Relaxed structures from a DFT study of gaseous Cu(thd); name: (2,2,6,6-tetramethyl-3,5-heptanedionato)copper

They can include metastable forms and fragments. An ion may have rearranged or come apart. Learned potentials proposed many of the starting structures.

The neutral form of Cu(thd) (11 C, 1 Cu, 19 H and 2 O atoms, singlet), relaxed in ωB97X-D3(BJ):
33
pbc="F F F"
Cu -2.413 1.44 -1.536
C 2.014 2.698 -1.317
C 1.694 1.199 -1.471
C 1.922 0.768 -2.932
C 2.628 0.393 -0.56
C 0.191 1.013 -1.167
O -0.564 1.705 -1.929
C -0.214 0.137 -0.129
C -1.503 -0.218 0.342
C -1.645 -1.226 1.504
C -2.464 -2.419 0.977
C -0.313 -1.741 2.061
C -2.422 -0.522 2.633
O -2.626 0.207 -0.094
H 3.069 2.886 -1.573
H 1.85 3.03 -0.279
H 1.378 3.303 -1.978
H 1.69 -0.301 -3.067
H 1.285 1.349 -3.614
H 2.976 0.928 -3.212
H 3.673 0.591 -0.848
H 2.458 -0.691 -0.653
H 2.515 0.675 0.498
H 0.601 -0.347 0.392
H -1.929 -2.932 0.161
H -3.439 -2.085 0.595
H -2.633 -3.147 1.786
H -0.513 -2.446 2.884
H 0.307 -0.925 2.466
H 0.272 -2.277 1.299
H -1.858 0.341 3.02
H -3.397 -0.164 2.272
H -2.591 -1.222 3.467

The cation of Cu(thd) (11 C, 1 Cu, 19 H and 2 O atoms, charge +1, doublet), relaxed in ωB97X-D3(BJ):
33
pbc="F F F"
Cu -2.371 1.412 -1.511
C 1.956 2.727 -1.329
C 1.718 1.211 -1.479
C 1.877 0.789 -2.955
C 2.722 0.443 -0.612
C 0.266 0.932 -1.082
O -0.598 1.581 -1.794
C -0.077 0.051 -0.044
C -1.378 -0.265 0.377
C -1.657 -1.245 1.52
C -2.506 -2.395 0.939
C -0.373 -1.811 2.135
C -2.457 -0.483 2.597
O -2.45 0.231 -0.151
H 2.993 2.957 -1.614
H 1.811 3.054 -0.287
H 1.286 3.308 -1.979
H 1.676 -0.285 -3.088
H 1.207 1.36 -3.613
H 2.913 0.98 -3.272
H 3.739 0.69 -0.949
H 2.601 -0.647 -0.707
H 2.649 0.722 0.45
H 0.74 -0.431 0.479
H -1.965 -2.929 0.143
H -3.461 -2.029 0.535
H -2.727 -3.116 1.74
H -0.646 -2.501 2.946
H 0.258 -1.022 2.573
H 0.22 -2.381 1.404
H -1.88 0.366 2.998
H -3.411 -0.106 2.201
H -2.677 -1.166 3.43

The anion of Cu(thd) (11 C, 1 Cu, 19 H and 2 O atoms, charge -1, doublet), relaxed in ωB97X-D3(BJ):
33
pbc="F F F"
Cu -2.77 1.359 -1.771
C -0.239 -1.609 2.297
C -1.563 -1.13 1.688
C -2.402 -2.354 1.284
C -2.331 -0.306 2.736
C -1.411 -0.238 0.421
O -2.5 0.151 -0.065
C -0.117 0.058 -0.074
C 0.165 0.85 -1.215
C 1.645 1.091 -1.636
C 1.803 0.556 -3.069
C 1.879 2.611 -1.627
C 2.686 0.418 -0.731
O -0.676 1.406 -1.961
H -0.443 -2.23 3.187
H 0.392 -0.764 2.615
H 0.339 -2.22 1.587
H -3.357 -2.031 0.845
H -1.871 -2.963 0.534
H -2.607 -2.991 2.163
H -2.536 -0.915 3.634
H -3.284 0.047 2.317
H -1.746 0.577 3.044
H 0.728 -0.355 0.466
H 1.064 1.027 -3.733
H 1.643 -0.535 -3.1
H 2.817 0.766 -3.452
H 2.894 2.849 -1.99
H 1.773 3.018 -0.607
H 1.141 3.112 -2.271
H 2.62 0.782 0.306
H 2.567 -0.677 -0.718
H 3.7 0.643 -1.103
